Relaxed structures: Ti3Sn on amorphous ZrO2

The learned potential PET-MAD made the oxide and the electrode by melting and quenching. DFT then relaxed the atoms toward forces of 0.1 eV/Å.

A periodic stack of oxide and electrode (O84Sn15Ti46Zr42), relaxed in r2SCAN:
187
Lattice="10.5 0 0 0 10.5 0 0 0 25.6955" pbc="T T T"
O 6.794 5.497 0.103
Zr 1.185 6.311 0.295
O 3.427 7.596 0.323
Zr 9.411 9.636 0.648
Zr 10.069 2.705 0.833
O 3.367 0.77 1.035
O 8.22 7.865 1.014
Zr 6.823 1.387 1.098
O 0.488 4.557 1.069
O 0.314 8.024 1.15
O 0.273 0.712 1.184
O 5.259 2.995 1.187
O 8.066 3.109 1.491
O 5.27 8.904 1.536
O 5.03 5.964 1.844
O 7.859 10.188 1.867
O 2.67 3.039 1.956
Zr 6.882 4.774 2.027
O 2.161 6.272 2.186
O 2.572 9.145 2.231
Zr 1.865 0.484 2.461
Zr 3.938 7.572 2.631
Zr 7.001 8.348 2.569
O 7.701 6.317 2.938
O 6.023 1.313 3.007
O 0.057 2.79 2.976
Zr 1.409 4.415 3.098
Zr 4.399 2.773 3.184
Zr 0.926 7.816 3.195
O 0.002 5.992 3.542
O 0.467 9.834 3.602
O 5.931 4.112 3.69
O 5.492 7.847 3.924
O 3.032 1.24 3.999
O 8.686 1.118 4.216
O 3.224 4.225 4.18
O 2.65 7.64 4.285
O 8.087 8.527 4.306
O 8.483 4.384 4.638
Zr 8.847 6.426 4.767
Zr 6.817 1.085 4.962
Zr 9.697 2.784 4.955
O 0.94 3.879 5.141
Zr 9.589 9.883 5.208
O 5.147 2.346 5.304
O 0.013 7.847 5.296
O 5.375 10.146 5.261
Zr 6.443 4.332 5.689
O 6.921 6.318 5.687
Zr 3.832 0.789 5.822
Zr 6.338 8.338 5.947
O 10.482 1.135 6.097
O 7.602 2.579 6.245
Zr 2.71 4.126 6.213
Zr 2.098 8.021 6.218
O 7.707 10.156 6.283
O 4.68 4.819 6.518
O 4.366 8.071 6.721
O 2.477 10.017 6.666
O 2.534 6.074 6.818
O 2.935 2.249 7.002
Ti 10.167 7.965 7.419
Ti 0.849 0.244 7.555
Ti 4.389 6.447 7.721
Sn 9.638 4.952 7.891
Ti 8.373 9.749 8.102
Ti 7.829 2.658 8.219
Ti 1.571 6.219 8.527
Ti 3.418 9.373 8.504
Sn 5.876 0.402 8.924
Ti 3.448 1.801 8.866
Sn 6.508 5.127 9.219
Ti 8.424 7.316 9.321
Ti 0.96 3.414 9.57
Sn 3.612 4.451 9.793
Ti 0.38 8.892 9.816
Sn 9.546 1.245 9.913
Ti 5.865 8.032 9.947
Ti 1.818 0.554 10.325
Ti 3.344 7.257 10.322
Ti 8.716 4.001 10.635
Ti 6.026 2.669 10.719
Ti 0.05 6.145 10.687
Ti 7.76 9.577 11.108
Ti 4.19 10.076 11.063
Ti 7.566 6.424 11.678
Ti 3.25 2.543 11.825
Ti 0.496 2.883 12.072
Ti 5.167 5.094 12.12
Ti 0.078 0.009 12.234
Ti 2.285 5.261 12.191
Ti 1.871 8.582 12.255
Ti 9.705 7.989 12.585
Ti 4.28 7.749 12.708
Sn 5.973 0.714 12.896
Ti 8.066 2.707 12.85
Sn 9.725 5.092 13.26
Ti 6.65 8.188 13.419
Ti 2.687 0.499 13.588
Ti 8.434 10.046 13.821
Ti 4.988 3.092 14.097
Ti 6.934 5.185 14.283
Ti 2.066 3.566 14.406
Ti 1.349 6.722 14.399
Sn 10.445 1.572 14.542
Ti 0.621 9.262 14.738
Sn 3.975 5.666 14.785
Ti 8.753 7.488 15.113
Ti 7.517 2.071 15.214
Ti 3.382 8.66 15.373
Ti 6.165 10.085 15.482
Sn 3.879 1.155 16.167
Sn 10.306 5.357 16.294
Sn 6.102 7.159 16.265
Sn 8.829 9.972 16.734
Ti 7.576 4.317 17.035
Sn 9.767 2.523 17.176
Ti 0.415 8.058 17.259
Ti 1.221 0.373 17.393
Ti 6.74 1.478 17.67
Ti 5.458 9.373 17.979
Sn 2.914 8.576 18.122
O 6.425 3.359 18.43
O 8.157 5.304 18.937
O 4.723 5.377 18.924
O 10.367 7.651 19.131
O 5.296 0.466 19.21
O 1.31 0.668 19.332
Zr 6.457 6.547 19.336
O 6.678 8.621 19.33
Zr 10.198 5.665 19.391
O 3.269 2.389 19.495
O 1.663 5.101 19.546
O 7.662 1.481 19.607
Zr 4.909 3.501 19.812
Zr 8.095 3.377 20.035
O 10.171 3.474 20.013
Zr 3.283 6.322 19.985
Zr 0.395 9.42 20.031
Zr 3.352 0.389 20.194
Zr 6.862 10.329 20.526
Zr 1.633 3.215 20.576
O 9.011 9.968 20.567
O 6.51 4.753 20.784
O 5.089 7.107 20.801
O 3.515 4.388 21.172
O 9.754 5.879 21.309
O 2.162 9.505 21.261
O 5.628 2.52 21.521
O 4.99 10.242 21.711
O 2.297 1.615 21.767
O 2.774 6.765 21.876
O 0.029 8.405 22.067
O 7.19 8.55 22.094
O 8.42 3.423 22.151
O 1.157 4.056 22.482
O 7.368 0.591 22.572
Zr 5.319 8.003 22.61
Zr 8.952 9.487 22.577
Zr 6.248 4.31 22.785
O 10.065 0.772 23.011
Zr 1.865 8.3 22.959
Zr 2.902 4.987 23.123
Zr 9.723 4.979 23.065
Zr 5.297 1.321 23.213
O 7.71 5.663 23.282
O 4.901 5.847 23.324
Zr 1.548 1.068 23.597
Zr 8.526 1.985 23.661
O 4.24 3.291 23.685
O 3.809 8.801 23.668
O 1.678 6.494 24.014
O 6.655 2.714 24.083
O 3.559 0.92 24.241
O 1.44 9.728 24.371
O 8.878 8.919 24.528
O 9.612 3.426 24.565
O 5.999 7.751 24.605
O 9.817 6.176 24.776
Zr 7.947 6.998 24.916
O 1.497 2.389 25.107
O 5.778 0.409 25.273
O 3.153 4.888 25.337
Zr 4.8 6.212 25.527
O 8.632 1.121 25.575
Zr 3.445 2.694 25.687
Zr 4.068 9.651 25.668

A periodic stack of oxide and electrode (O84Sn15Ti46Zr42), relaxed in r2SCAN:
187
Lattice="10.5 0 0 0 10.5 0 0 0 25.0119" pbc="T T T"
Zr 4.036 0.095 0.118
O 5.85 9.654 0.084
Zr 7.005 1.024 0.269
Zr 1.834 3.374 0.506
Zr 6.841 5.505 0.464
O 2.801 1.579 0.817
Zr 9.17 3.274 1.007
Zr 9.105 8.897 1.081
O 0.328 4.736 1.345
O 3.041 6.738 1.406
Zr 1.919 8.53 1.639
O 5.362 1.184 1.658
O 7.435 2.59 1.749
O 0.051 7.253 1.722
O 0.217 2.26 1.794
O 8.308 0.253 1.873
O 0.313 9.815 1.895
O 8.402 5.035 2.098
O 3.169 3.763 2.16
O 3.531 9.891 2.176
O 5.77 5.208 2.295
O 7.991 8.09 2.495
Zr 3.756 1.849 2.675
Zr 3.803 5.634 2.951
Zr 10.375 0.845 3.146
Zr 10.399 5.788 3.136
O 1.897 1.14 3.453
Zr 7.073 1.127 3.506
O 2.227 8.271 3.596
O 6.017 9.854 3.62
Zr 7.16 4.49 3.679
O 5.898 2.823 3.832
O 4.686 7.231 3.857
O 8.807 2.227 3.966
O 1.761 5.686 3.999
Zr 4.109 9.196 4.12
Zr 7.346 8.465 4.297
O 9.257 4.707 4.52
O 10.104 7.309 4.515
O 8.567 10.136 4.459
O 4.106 1.156 4.631
O 7.237 6.396 4.655
O 4.173 4.588 4.831
O 1.101 3.185 5.049
O 0.199 0.792 5.267
Zr 1.512 7.659 5.427
Zr 2.216 1.259 5.511
Zr 9.732 2.86 5.718
O 2.683 9.592 5.651
O 6.616 1.296 5.813
O 5.56 8.444 5.818
Zr 5.224 2.784 5.907
O 6.62 4.334 5.898
Zr 2.293 4.644 5.923
Zr 5.361 6.264 5.894
Zr 9.017 6.22 6.052
O 3.196 6.594 6.133
O 8.339 8.242 6.288
Zr 9.406 10.065 6.399
O 3.159 2.795 6.561
O 0.604 6.052 6.663
O 0.479 8.86 6.857
O 8.934 1.467 7.024
O 9.074 4.313 7.02
Ti 2.402 9.494 7.62
Ti 7.146 1.004 7.653
Ti 5.198 8.762 7.693
Ti 7.27 4.792 7.906
Ti 3.198 7.012 8.081
Ti 7.721 7.906 8.126
Ti 0.155 4.803 8.31
Ti 2.345 3.076 8.447
Ti 0.623 7.548 8.424
Sn 4.37 0.741 8.629
Sn 4.595 4.677 8.856
Sn 1.081 0.701 9.287
Sn 8.782 2.973 9.506
Ti 6.124 2.504 9.818
Ti 5.755 7.027 9.826
Ti 8.968 6.247 9.88
Ti 6.651 9.673 9.983
Ti 3.301 8.684 10.22
Ti 1.976 5.525 10.351
Ti 3.522 2.882 10.827
Ti 0.677 3.097 10.811
Ti 9.352 0.347 11.005
Sn 0.561 7.976 11.201
Sn 4.794 0.43 11.619
Ti 8.132 8.139 11.759
Ti 1.891 0.763 12.114
Sn 4.25 5.552 12.146
Ti 7.031 5.637 12.21
Sn 8.016 2.906 12.293
Ti 9.911 5.442 12.285
Ti 5.401 8.198 12.448
Ti 5.338 2.907 12.918
Ti 7.404 0.029 12.987
Ti 2.429 3.47 13.075
Ti 10.28 1.802 13.324
Ti 1.95 6.692 13.445
Ti 10.487 9.621 13.46
Sn 2.874 9.186 13.891
Ti 7.208 7.764 14.295
Ti 4.94 0.357 14.405
Ti 0.618 4.413 14.441
Ti 8.383 4.781 14.526
Sn 9.91 7.221 14.747
Ti 5.821 5.363 14.871
Ti 1.694 0.987 14.984
Ti 7.057 2.132 15.292
Sn 4.095 2.701 15.589
Sn 2.976 5.503 15.705
Ti 4.615 7.88 15.817
Ti 9.562 10.07 15.9
Sn 9.881 2.525 15.965
Sn 6.744 9.883 16.278
Ti 1.543 8.456 16.365
Ti 0.18 5.512 16.796
Ti 7.747 6.792 16.77
Ti 3.799 10.498 16.792
Ti 7.904 3.924 17.291
O 3.472 8.592 17.388
Ti 5.018 4.547 17.497
Ti 5.832 1.818 17.748
Sn 1.097 0.527 17.792
O 1.065 7.172 17.862
Ti 8.738 1.249 18.132
O 8.276 7.906 18.244
O 0.907 4.521 18.265
O 6.391 3.674 18.556
Zr 2.523 5.945 18.84
Zr 10.214 8.523 18.824
O 3.729 4.312 18.878
O 8.879 3.039 19.074
O 7.014 1.058 19.191
Zr 3.261 2.258 19.19
Zr 7.007 9.3 19.234
Zr 3.137 9.251 19.432
Zr 10.31 4.389 19.907
O 9.787 6.378 19.856
O 3.823 7.134 19.918
O 8.842 9.859 20.086
O 5.117 9.501 20.153
O 6.874 7.352 20.341
Zr 7.095 2.981 20.396
O 1.306 8.671 20.376
O 3.131 0.581 20.612
O 1.639 5.366 20.551
O 3.164 3.086 21.246
O 5.848 4.459 21.291
O 8.508 4.49 21.258
O 5.637 1.899 21.439
Zr 5.248 6.573 21.385
Zr 8.503 6.616 21.375
O 8.447 1.904 21.733
O 0.499 3.224 21.681
Zr 4.95 0.058 21.91
Zr 1.989 1.617 22.108
O 9.437 8.279 22.143
Zr 8.811 10.444 22.081
O 6.866 9.788 22.223
O 0.398 0.164 22.416
Zr 1.943 4.87 22.446
Zr 0.922 8.598 22.479
O 2.226 7.141 22.678
O 4.842 8.124 22.745
Zr 4.87 3.376 22.834
O 4.008 5.404 22.774
O 10.366 5.594 22.794
O 6.971 6.551 22.755
Zr 9.297 3.435 22.93
O 3.229 0.237 23.113
O 2.779 3.093 23.602
O 5.363 1.393 23.926
Zr 6.763 8.325 23.854
O 0.244 3.069 24.314
Zr 3.56 6.934 24.309
O 8.318 9.872 24.328
O 8.373 2.177 24.36
O 5.915 4.146 24.379
O 1.932 5.404 24.531
O 0.331 8.156 24.488
O 8.689 4.741 24.553
Zr 10.33 6.168 24.798
O 2.955 8.827 24.859
O 5.514 6.939 25.005
O 8.254 7.23 24.998

A periodic stack of oxide and electrode (O84Sn15Ti46Zr42), relaxed in r2SCAN:
187
Lattice="10.5 0 0 0 10.5 0 0 0 24.8447" pbc="T T T"
Zr 6.97 9.567 0.003
O 2.316 2.181 0.053
Zr 3.309 4.112 0.094
O 5.048 5.399 0.125
Zr 6.922 2.228 0.312
O 8.877 3.228 0.283
O 1.093 8.23 0.396
O 0.243 0.752 0.808
O 8.968 8.844 0.799
O 2.326 5.652 0.958
O 5.471 0.396 1.084
O 7.99 0.628 1.074
O 7.326 6.121 1.155
O 2.803 10.454 1.329
O 10.149 5.838 1.588
Zr 5.283 6.84 1.56
O 3.942 8.272 1.607
O 0.652 3.313 1.679
O 6.529 8.529 1.942
O 6.766 3.191 2.116
Zr 1.922 1.672 2.18
O 3.332 3.482 2.234
Zr 1.865 8.742 2.186
Zr 9.074 3.757 2.301
Zr 8.709 7.153 2.275
Zr 9.398 10.497 2.41
Zr 1.581 4.948 2.795
Zr 4.909 9.841 2.876
O 10.204 8.525 2.979
O 1.05 0.047 3.146
O 1.845 6.941 3.134
O 9.342 1.967 3.274
Zr 5.117 2.613 3.251
O 8.207 5.259 3.346
O 3.681 1.063 3.389
O 5.118 6.378 3.467
O 6.147 0.954 3.716
O 3.235 9.067 3.923
O 10.396 4.271 3.979
O 8.519 10.087 4.208
O 1.744 2.267 4.358
O 8.183 7.446 4.38
O 2.507 5.058 4.677
O 5.688 9.177 4.758
Zr 2.234 0.185 4.997
O 4.823 3.338 5.027
Zr 2.564 7.082 5.038
Zr 6.178 7.178 4.958
Zr 10.244 2.38 5.212
Zr 9.034 5.412 5.21
Zr 9.822 8.641 5.17
O 0.038 6.664 5.311
Zr 7.026 0.227 5.477
O 1.428 8.71 5.477
O 0.241 0.374 5.691
Zr 2.854 3.404 5.936
O 6.942 5.55 5.922
O 8.801 3.571 6.066
O 4.385 7.173 6.125
O 6.83 2.055 6.29
O 0.958 3.439 6.577
Zr 6.084 3.926 6.744
O 3.056 9.921 6.814
Ti 4.764 9.058 7.064
O 10.251 8.65 7.244
O 4.076 4.561 7.284
Ti 9.825 0.166 7.457
Ti 8.295 2.299 7.646
Sn 7.379 8.599 7.596
Ti 1.657 8.676 7.566
Ti 3.939 6.5 8.028
Ti 2.977 0.717 8.309
Ti 1.079 2.704 8.361
Sn 5.649 1.043 8.776
Sn 9.463 4.896 8.788
Ti 9.658 7.901 8.945
Ti 3.813 3.584 9.048
Ti 1.348 6.443 9.316
Ti 6.98 6.375 9.389
Ti 6.873 3.565 9.652
Ti 8.222 10.361 9.693
Ti 5.437 8.698 9.847
Ti 0.574 0.105 9.852
Ti 2.655 8.807 10.199
Ti 9.634 2.42 10.277
Ti 1.432 4.32 10.809
Sn 3.864 6.329 10.82
Ti 1.949 1.981 10.986
Ti 4.02 0.276 11.264
Ti 9.231 5.656 11.428
Ti 6.545 0.206 11.497
Sn 0.158 8.203 11.509
Ti 7.729 8.039 11.582
Sn 4.504 3.209 11.765
Ti 6.391 5.549 11.966
Ti 9.281 0.202 12.241
Sn 7.677 2.776 12.23
Ti 4.933 8.415 12.669
Ti 1.689 10.308 12.813
Ti 0.012 2.495 13.044
Sn 0.862 5.104 13.441
Ti 2.224 7.655 13.419
Ti 3.904 5.579 13.536
Ti 5.298 0.985 13.658
Ti 2.804 2.653 14.047
Sn 7.379 9.357 14.019
Ti 8.564 4.598 14.056
Ti 10.025 7.812 14.193
Ti 5.837 3.77 14.294
Ti 7.801 1.773 14.781
Ti 6.553 6.431 14.793
Sn 10.431 0.349 14.961
Sn 3.328 10.369 15.172
Sn 4.07 7.55 15.598
Ti 10.204 3.302 15.753
Ti 1.549 5.991 15.908
Ti 4.922 1.93 16.261
Sn 9.051 6.019 16.314
Ti 4.5 4.872 16.371
Ti 1.403 8.763 16.411
Ti 8.804 8.814 16.476
Ti 6.308 9.652 16.569
Ti 7.226 3.862 16.691
Sn 2.279 3.298 16.785
Sn 8.647 1.285 17.32
O 1.332 6.998 17.557
Ti 5.641 7.1 17.819
O 1.747 9.7 18.116
O 4.624 1.364 18.174
Zr 3.869 9.907 18.237
O 4.71 5.222 18.306
O 9.611 8.596 18.359
O 5.941 9.353 18.469
O 6.867 3.614 18.63
Zr 0.153 3.337 18.773
Zr 2.837 6.139 18.796
Zr 4.774 3.211 19.051
Zr 10.301 6.669 19.096
O 4.181 7.697 19.073
Zr 0.101 10.332 19.153
O 9.309 4.87 19.331
O 6.714 6.697 19.396
Zr 7.698 8.732 19.369
O 0.899 1.683 19.643
O 1.272 4.902 19.745
O 1.442 7.469 20.073
Zr 7.599 4.489 20.336
O 3.557 10.318 20.336
O 8.691 10.315 20.322
O 9.011 7.383 20.54
O 3.342 2.812 20.596
O 3.597 5.658 20.708
O 5.669 4.028 20.851
Zr 5.233 6.799 20.921
O 0.886 9.979 20.945
O 6.142 1.205 21.136
O 8.467 2.892 21.152
O 6.548 8.652 21.204
Zr 2.133 1.156 21.336
Zr 5.044 10 21.719
Zr 2.147 4.515 21.767
O 3.971 8.116 21.835
Zr 1.897 8.298 21.841
Zr 8.182 1.041 21.872
O 6.975 5.992 21.959
O 1.22 2.691 22.262
Zr 5.218 2.759 22.386
Zr 8.422 7.669 22.465
O 3.891 1.157 22.57
O 1.83 6.398 22.689
O 3.741 4.123 22.937
O 10.499 8.06 22.936
O 9.85 1.156 23.19
O 8.45 9.588 23.171
O 1.907 10.098 23.227
O 6.862 0.977 23.528
O 6.766 3.628 23.484
O 9.093 6.059 23.688
O 5.055 9.623 23.736
O 6.856 7.641 23.941
O 1.173 4.419 23.953
Zr 7.065 5.532 24.101
Zr 10.412 9.803 24.1
Zr 0.292 2.585 24.332
Zr 0.577 6.378 24.413
Zr 3.848 0.553 24.578
O 4.833 2.483 24.668

A periodic stack of oxide and electrode (O84Sn15Ti46Zr42), relaxed in r2SCAN:
187
Lattice="10.5 0 0 0 10.5 0 0 0 25.0634" pbc="T T T"
Zr 7.049 8.928 0.04
O 8.475 3.132 0.076
Zr 7.501 5.619 0.067
Zr 6.601 1.954 0.223
Zr 4.01 6.289 0.414
O 1.989 6.551 0.647
O 10.268 1.555 0.997
O 8.006 7.474 1.11
O 0.386 4.046 1.187
O 2.387 0.307 1.294
O 3.858 8.27 1.311
O 10.121 9.454 1.365
O 3.32 4.608 1.58
O 5.075 1.752 1.658
O 10.334 6.691 1.655
O 7.937 4.735 1.944
O 5.486 6.351 2.043
O 6.213 9.472 1.968
O 7.548 1.789 2.12
Zr 9.164 3.013 2.162
Zr 1.326 5.432 2.281
Zr 0.807 0.437 2.445
Zr 3.839 2.949 2.718
Zr 9.572 8.113 2.882
Zr 4.957 8.113 3.006
Zr 6.25 0.649 3.254
O 2.11 1.969 3.286
Zr 6.844 5.482 3.435
O 10.172 4.243 3.641
O 9.992 1.616 3.701
O 0.738 9.296 3.688
O 5.167 4.24 3.829
O 3.19 7.305 3.824
O 2.452 4.439 4.033
O 8.255 6.907 4.012
O 0.401 6.707 4.131
O 8.401 9.537 4.112
O 4.834 1.794 4.202
O 5.53 9.508 4.52
Zr 0.932 2.999 4.64
O 5.676 6.832 4.628
O 7.336 1.562 4.757
O 7.625 4.339 4.91
Zr 3.897 5.62 4.965
Zr 1.688 8.076 5.06
Zr 9.494 5.552 5.383
Zr 8.952 0.518 5.498
Zr 6.016 3.009 5.516
Zr 7.256 8.188 5.618
O 3.082 9.55 6.016
O 0.628 1.491 6.092
O 0.693 4.415 6.2
O 4.718 4.495 6.445
O 7.288 10.071 6.449
O 2.78 6.516 6.467
O 8.041 6.516 6.522
Zr 5.139 10.199 6.643
O 4.892 1.721 6.805
Ti 1.704 0.102 6.973
O 5.557 8.141 7.119
Sn 10.305 8.711 7.179
Ti 0.35 2.982 7.549
Ti 1.125 5.824 7.729
Ti 3.233 8.161 7.669
Sn 8.005 2.435 7.956
Ti 4.022 5.406 8.136
Ti 8.8 6.732 8.249
Ti 5.13 2.631 8.497
Sn 6.768 5.043 9.049
Ti 5.962 7.807 9.012
Ti 9.627 4.32 9.387
Sn 1.949 1.471 9.47
Ti 1.243 9.128 9.505
Sn 4.154 9.892 9.629
Ti 2.136 4.21 9.771
Sn 8.566 9.165 9.805
Ti 6.673 0.669 9.872
Ti 9.69 1.384 9.969
Ti 3.108 7.058 10.079
Sn 0.336 6.465 10.512
Ti 4.353 1.864 10.949
Ti 7.48 3.043 10.984
Ti 4.844 4.735 10.957
Ti 8.098 5.742 11.447
Ti 10.193 3.788 11.699
Ti 10.465 8.874 11.949
Sn 5.181 7.349 12.035
Ti 2.694 9.46 12.152
Ti 8.431 0.736 12.339
Ti 0.901 1.241 12.272
Ti 5.672 10.274 12.335
Ti 7.8 8.457 12.414
Sn 2.854 3.587 12.536
Ti 5.83 2.615 13.135
Ti 3.73 1.006 13.546
Ti 8.58 3.679 13.654
Ti 6.439 5.314 13.834
Ti 9.335 6.351 13.815
Ti 3.611 5.951 13.978
Ti 9.469 9.283 14.296
Ti 0.91 3.531 14.438
Sn 1.407 7.741 14.364
Ti 1.584 0.076 14.519
Ti 4.15 8.836 14.464
Ti 6.585 7.808 14.668
Ti 6.54 0.268 14.931
Sn 9.635 1.435 15.059
Ti 3.913 3.255 15.33
Sn 6.737 3.271 15.89
Sn 3.807 0.421 16.336
Ti 7.875 5.919 16.266
Ti 9.798 3.991 16.416
Ti 5.14 5.999 16.421
Sn 2.176 5.155 16.479
Ti 0.57 9.695 16.561
Sn 8.223 8.886 16.688
Ti 1.622 2.198 16.865
Ti 10.38 6.995 16.9
Ti 2.809 8.095 17.009
Ti 5.535 8.94 17.127
O 4.58 7.346 17.801
O 6.82 5.905 17.944
O 0.326 0.157 18.225
O 0.222 3.111 18.247
O 2.544 1.663 18.745
O 6.507 2.07 18.917
Zr 7.329 0.271 19.046
Zr 6.824 4.031 18.97
O 10.32 6.978 18.981
O 5.561 9.803 18.97
Zr 8.178 7.103 19.102
O 2.648 8.317 19.141
O 4.84 4.533 19.157
Zr 0.279 4.975 19.175
Zr 0.542 8.88 19.357
Zr 3.6 10.277 19.52
Zr 3.964 6.506 19.584
Zr 0.541 1.537 19.678
O 8.599 4.983 19.727
Zr 3.461 3.155 19.8
O 2.338 5.078 19.834
O 8.717 9.163 19.772
O 9.014 1.544 19.959
O 1.685 10.368 20.557
O 5.625 6.712 20.656
O 4.16 1.416 20.919
O 1.607 2.769 20.946
O 6.967 0.202 21.147
O 6.97 3.695 21.22
O 0.141 5.274 21.269
O 8.32 7.094 21.292
O 4.251 9.251 21.357
O 3.147 6.981 21.456
O 0.178 8.609 21.508
O 3.748 3.908 21.717
Zr 8.118 1.907 21.759
Zr 8.58 5.164 21.863
Zr 8.574 9.036 21.874
Zr 2.01 5.3 22.054
Zr 2.102 8.735 22.302
Zr 5.217 0.214 22.476
O 9.229 0.391 22.611
O 9.329 3.313 22.573
Zr 5.174 7.292 22.578
Zr 2.534 2.122 22.744
O 6.57 8.891 22.889
Zr 5.441 3.885 22.956
O 3.045 0.102 23.108
O 6.578 1.93 23.145
O 6.897 5.489 23.057
O 1.29 6.841 23.168
O 1.677 3.934 23.531
O 4.216 5.557 23.534
O 0.784 1.543 23.737
O 4.237 2.349 23.731
O 3.649 8.107 23.765
O 9.071 8.602 23.964
O 9.359 5.669 24.128
O 1.185 9.194 24.237
Zr 10.413 3.287 24.382
Zr 9.99 0.034 24.542
O 5.293 10.4 24.585
O 5.945 7.119 24.676
Zr 0.155 7.303 24.743
O 7.927 0.281 25.001
O 6.028 4.005 24.999
Zr 3.368 9.752 25.048

A periodic stack of oxide and electrode (O84Sn15Ti46Zr42), relaxed in r2SCAN:
187
Lattice="10.5 0 0 0 10.5 0 0 0 25.0376" pbc="T T T"
Zr 1.998 2.631 0.069
Zr 2.194 8.108 0.125
Zr 9.669 0.532 0.35
Zr 7.391 3.144 0.557
O 3.276 4.21 0.582
Zr 9.814 5.901 0.62
O 0.854 9.648 0.833
O 5.998 10.044 1.041
O 3.26 1.388 1.131
O 0.763 4.175 1.09
O 3.627 6.702 1.137
O 3.395 9.277 1.132
O 1.021 6.813 1.167
O 0.628 1.653 1.441
O 6.194 7.457 1.466
O 5.968 2.002 1.596
O 8.666 4.469 1.661
O 5.926 4.588 1.66
O 8.555 1.752 1.814
O 8.664 9.689 1.789
Zr 2.292 5.301 2.09
O 9.03 6.97 2.132
Zr 2.034 0.192 2.217
Zr 7.087 0.342 2.63
Zr 4.457 8.12 2.595
Zr 7.22 6.021 2.699
Zr 10.175 2.999 2.773
Zr 5.489 3.273 3.383
O 3.511 4.319 3.373
Zr 9.331 8.54 3.428
O 0.557 4.691 3.58
O 2.793 6.958 3.642
O 5.688 9.506 3.617
O 3.137 9.606 3.58
O 1.49 1.965 3.734
O 5.403 6.69 3.725
O 0.551 9.822 3.802
O 4.122 1.723 3.885
O 6.711 1.736 4.093
O 7.074 4.531 4.111
O 7.867 7.297 4.25
O 8.149 9.933 4.38
O 9.432 2.093 4.471
O 0.188 7.404 4.599
Zr 1.947 8.456 4.939
Zr 2.908 2.935 5.12
Zr 4.013 5.858 5.118
Zr 4.295 0.082 5.164
Zr 0.407 0.928 5.284
Zr 6.426 8.303 5.313
O 4.877 4.016 5.353
Zr 0.372 5.58 5.447
O 4.195 8.373 5.583
O 2.265 4.795 5.722
Zr 7.811 1.109 5.796
O 2.196 10.306 5.9
O 9.165 4.951 6.033
O 6.123 10.378 6.099
Zr 7.181 4.88 6.242
O 5.685 6.432 6.236
O 3.933 1.687 6.431
O 1.432 2.195 6.437
O 9.581 0.375 6.717
O 7.267 2.876 6.658
Ti 2.596 0.94 7.585
Ti 4.689 7.714 7.559
Sn 1.783 7.338 7.708
Sn 7.914 7.764 7.845
Ti 6.11 10.023 8.068
Ti 8.939 10.342 8.524
Ti 7.061 2.59 8.551
Sn 5.257 4.716 9.134
Sn 1.799 3.739 9.386
Sn 4.587 1.716 9.645
Sn 8.191 5.063 9.629
Ti 3.607 9.502 9.707
Ti 3.423 6.592 9.759
Sn 9.337 2.194 10.026
Ti 0.562 6.181 10.067
Ti 5.997 8.047 10.072
Ti 1.695 1.087 10.218
Ti 0.934 8.832 10.206
Ti 8.791 7.864 10.551
Ti 6.841 0.199 10.706
Ti 6.415 3.173 11.513
Ti 9.546 10.275 11.485
Ti 3.592 4.206 11.651
Ti 5.853 6.085 11.935
Ti 2.727 7.345 11.993
Sn 4.782 9.336 12.322
Ti 3.886 1.585 12.353
Ti 0.586 2.413 12.381
Ti 8.661 5.676 12.387
Sn 0.966 5.143 12.574
Ti 1.66 10.28 12.561
Ti 0.048 7.958 12.675
Ti 7.662 8.452 12.982
Ti 6.626 0.836 13.306
Sn 8.097 3.162 13.869
Ti 9.399 0.67 13.987
Ti 5.276 3.158 14.118
Ti 2.528 3.314 14.166
Sn 3.936 5.701 14.177
Ti 6.713 5.61 14.524
Ti 2.817 8.678 14.544
Ti 5.41 7.981 14.651
Ti 4.506 0.429 14.782
Ti 1.429 1.293 15.009
Ti 10.486 3.862 14.991
Ti 1.353 6.476 14.97
Sn 9.15 6.772 15.165
Ti 0.006 9.381 15.385
Sn 7.432 9.782 15.682
Ti 6.616 1.814 16.721
Sn 3.794 2.28 16.656
Ti 8.167 4.384 16.712
Ti 3.463 7.053 16.694
Sn 9.754 1.647 16.767
Ti 2.147 4.527 16.791
Ti 2.209 10.106 16.797
Ti 6.79 7.179 16.856
Ti 4.831 9.391 16.898
Ti 5.231 4.782 17.01
Ti 0.783 7.661 17.386
O 8.777 5.028 18.38
O 2.404 7.113 18.431
O 2.03 0.312 18.627
O 6.669 1.205 18.648
Ti 0.136 9.97 18.652
O 1.72 4.515 18.759
O 7.018 7.423 18.807
O 10.089 7.767 18.858
Zr 7.063 9.43 18.943
O 4.913 9.682 18.863
O 5.188 4.963 19.005
Zr 1.485 2.228 19.128
Zr 2.945 8.94 19.379
O 10.103 3.076 19.497
Zr 3.426 5.709 19.549
Zr 8.541 1.79 19.562
Zr 7.131 5.338 19.605
Zr 10.382 5.102 19.675
O 8.915 9.99 19.836
Zr 4.946 0.959 20.03
O 3.425 2.325 19.962
O 7.368 3.401 20.341
O 1.119 9.35 20.409
O 3.924 7.473 20.709
O 8.896 6.148 20.778
Zr 9.923 8.061 20.839
O 0.999 6.706 20.948
O 6.538 10.298 20.884
O 3.569 10.161 21.194
O 2.954 4.762 21.274
O 1.395 1.857 21.375
O 0.259 4.342 21.491
O 5.241 2.16 21.645
O 6.467 5.521 21.64
O 8.867 1.516 21.684
Zr 3.31 2.89 22.01
O 8.058 8.137 22.061
Zr 8.098 10.172 22.212
Zr 1.474 10.48 22.183
O 10.142 9.569 22.347
Zr 6.512 3.572 22.388
Zr 4.206 8.366 22.544
Zr 1.517 5.619 22.562
Zr 10.12 2.796 22.688
O 8.518 4.1 22.699
Zr 8.054 6.141 22.821
O 4.588 4.167 23.224
O 1.627 3.666 23.388
O 2.499 9.176 23.396
O 10.315 6.058 23.637
O 2.98 6.755 23.599
O 5.403 9.771 23.599
O 3.343 1.623 23.669
O 0.616 1.135 23.829
O 5.571 7.227 23.76
O 6.376 2.125 24.072
O 8.149 10.136 24.227
O 6.818 4.802 24.291
O 9.132 2.448 24.552
O 8.256 7.075 24.681
Zr 4.844 5.419 24.788
Zr 4.958 0.918 24.888
Zr 6.793 8.546 24.881
